Relaxed structures: TiN(001) on Ti-ended Ti2AlN(0001) (211 MAX structure)

The metal film is strained to fit the substrate, and the learned potential PET-MAD placed it. DFT then relaxed the substrate's upper half and the film's two nearest planes, with the rest of the film rigid.

The substrate's slab alone (24 Al, 24 N and 48 Ti atoms), relaxed in r2SCAN+rVV10:
96
Lattice="4.4564 7.7187 0 -10.3983 2.5729 0 0 0 30.9864" pbc="T T F"
Al -5.942 1.715 5.5
Al -2.971 1.715 5.5
Al 0 1.715 5.5
Al -7.427 4.288 5.5
Al -4.456 4.288 5.5
Al -1.485 4.288 5.5
Al 1.486 4.288 5.5
Al -5.942 6.861 5.5
Al -2.971 6.861 5.5
Al 0 6.861 5.5
Al 2.971 6.861 5.5
Al -4.456 9.434 5.5
Ti -1.485 0.858 7.725
Ti -8.913 3.431 7.725
Ti -5.942 3.43 7.725
Ti -2.971 3.43 7.725
Ti 0 3.43 7.725
Ti -7.427 6.003 7.725
Ti -4.456 6.003 7.725
Ti -1.485 6.003 7.725
Ti 1.486 6.003 7.725
Ti -5.942 8.576 7.725
Ti -2.971 8.576 7.725
Ti 0 8.576 7.725
N 0 0 8.906
N -7.427 2.573 8.906
N -4.456 2.573 8.906
N -1.485 2.573 8.906
N 1.486 2.573 8.906
N -5.942 5.146 8.906
N -2.971 5.146 8.906
N 0 5.145 8.906
N 2.971 5.146 8.906
N -4.456 7.718 8.906
N -1.485 7.718 8.906
N 1.486 7.718 8.906
Ti -5.942 1.715 10.068
Ti -2.971 1.715 10.068
Ti 0 1.715 10.068
Ti -7.427 4.288 10.068
Ti -4.456 4.288 10.068
Ti -1.486 4.288 10.068
Ti 1.486 4.288 10.068
Ti -5.942 6.861 10.068
Ti -2.971 6.861 10.068
Ti 0 6.861 10.068
Ti 2.971 6.861 10.068
Ti -4.456 9.434 10.068
Al -1.485 0.858 12.303
Al -8.913 3.431 12.303
Al -5.942 3.431 12.303
Al -2.971 3.431 12.303
Al 0 3.431 12.303
Al -7.427 6.003 12.303
Al -4.456 6.003 12.303
Al -1.485 6.003 12.303
Al 1.485 6.003 12.303
Al -5.942 8.576 12.303
Al -2.971 8.576 12.303
Al 0 8.576 12.303
Ti -5.944 1.714 14.547
Ti -2.973 1.714 14.547
Ti -0.002 1.714 14.547
Ti -7.429 4.287 14.547
Ti -4.458 4.287 14.547
Ti -1.487 4.287 14.547
Ti 1.484 4.287 14.547
Ti -5.944 6.86 14.547
Ti -2.973 6.86 14.547
Ti -0.002 6.86 14.547
Ti 2.969 6.86 14.547
Ti -4.458 9.433 14.547
N -7.429 2.571 15.709
N -4.459 2.571 15.709
N -1.488 2.571 15.709
N 1.483 2.571 15.709
N -5.944 5.144 15.709
N -2.973 5.144 15.709
N -0.002 5.144 15.709
N 2.969 5.144 15.709
N -4.459 7.717 15.709
N -1.488 7.717 15.709
N 1.483 7.717 15.709
N 4.454 7.717 15.709
Ti -1.487 0.856 16.838
Ti -8.915 3.429 16.838
Ti -5.944 3.429 16.838
Ti -2.973 3.429 16.838
Ti -0.002 3.429 16.838
Ti -7.429 6.002 16.838
Ti -4.458 6.002 16.838
Ti -1.487 6.002 16.838
Ti 1.484 6.002 16.838
Ti -5.944 8.575 16.838
Ti -2.973 8.575 16.838
Ti -0.002 8.575 16.838

The strained film alone (40 N and 40 Ti atoms), relaxed in r2SCAN+rVV10:
80
Lattice="4.4564 7.7187 0 -10.3983 2.5729 0 0 0 30.9864" pbc="T T F"
N -3.395 0.9 19.115
N -0.424 1.929 19.115
N -7.109 2.701 19.115
N -4.138 3.73 19.115
N -1.167 4.76 19.115
N -7.852 5.532 19.115
N 1.804 5.789 19.115
N -4.881 6.561 19.115
N -1.91 7.59 19.115
N -5.623 9.391 19.115
Ti -5.252 1.801 19.263
Ti -2.281 2.83 19.263
Ti -8.966 3.602 19.263
Ti 0.69 3.859 19.263
Ti -5.995 4.631 19.263
Ti -3.024 5.66 19.263
Ti -0.053 6.689 19.263
Ti -6.738 7.461 19.263
Ti 2.918 7.718 19.263
Ti -3.767 8.49 19.263
N -5.252 1.801 21.237
N -2.281 2.83 21.237
N -8.966 3.602 21.237
N 0.69 3.859 21.237
N -5.995 4.631 21.237
N -3.024 5.66 21.237
N -0.053 6.689 21.237
N -6.737 7.461 21.237
N 2.918 7.719 21.237
N -3.766 8.491 21.237
Ti -3.395 0.901 21.262
Ti -0.424 1.93 21.262
Ti -7.109 2.702 21.262
Ti -4.138 3.731 21.262
Ti -1.167 4.76 21.262
Ti -7.851 5.532 21.262
Ti 1.804 5.789 21.262
Ti -4.881 6.561 21.262
Ti -1.91 7.59 21.262
Ti -5.623 9.391 21.262
N -3.397 0.899 23.356
Ti -5.253 1.8 23.356
N -0.426 1.928 23.356
N -7.11 2.7 23.356
Ti -2.283 2.829 23.356
Ti -8.967 3.6 23.356
N -4.139 3.729 23.356
Ti 0.688 3.858 23.356
Ti -5.996 4.63 23.356
N -1.168 4.758 23.356
N -7.853 5.53 23.356
Ti -3.025 5.659 23.356
N 1.802 5.788 23.356
N -4.882 6.559 23.356
Ti -0.054 6.688 23.356
Ti -6.739 7.46 23.356
N -1.911 7.588 23.356
Ti 2.917 7.717 23.356
Ti -3.768 8.489 23.356
N -5.625 9.389 23.356
Ti -3.397 0.899 25.468
N -5.253 1.8 25.468
Ti -0.426 1.928 25.468
Ti -7.11 2.7 25.468
N -2.283 2.829 25.468
N -8.967 3.6 25.468
Ti -4.139 3.729 25.468
N 0.688 3.858 25.468
N -5.996 4.63 25.468
Ti -1.168 4.758 25.468
Ti -7.853 5.53 25.468
N -3.025 5.659 25.468
Ti 1.802 5.788 25.468
Ti -4.882 6.559 25.468
N -0.054 6.688 25.468
N -6.739 7.46 25.468
Ti -1.911 7.588 25.468
N 2.917 7.717 25.468
N -3.768 8.489 25.468
Ti -5.625 9.39 25.468
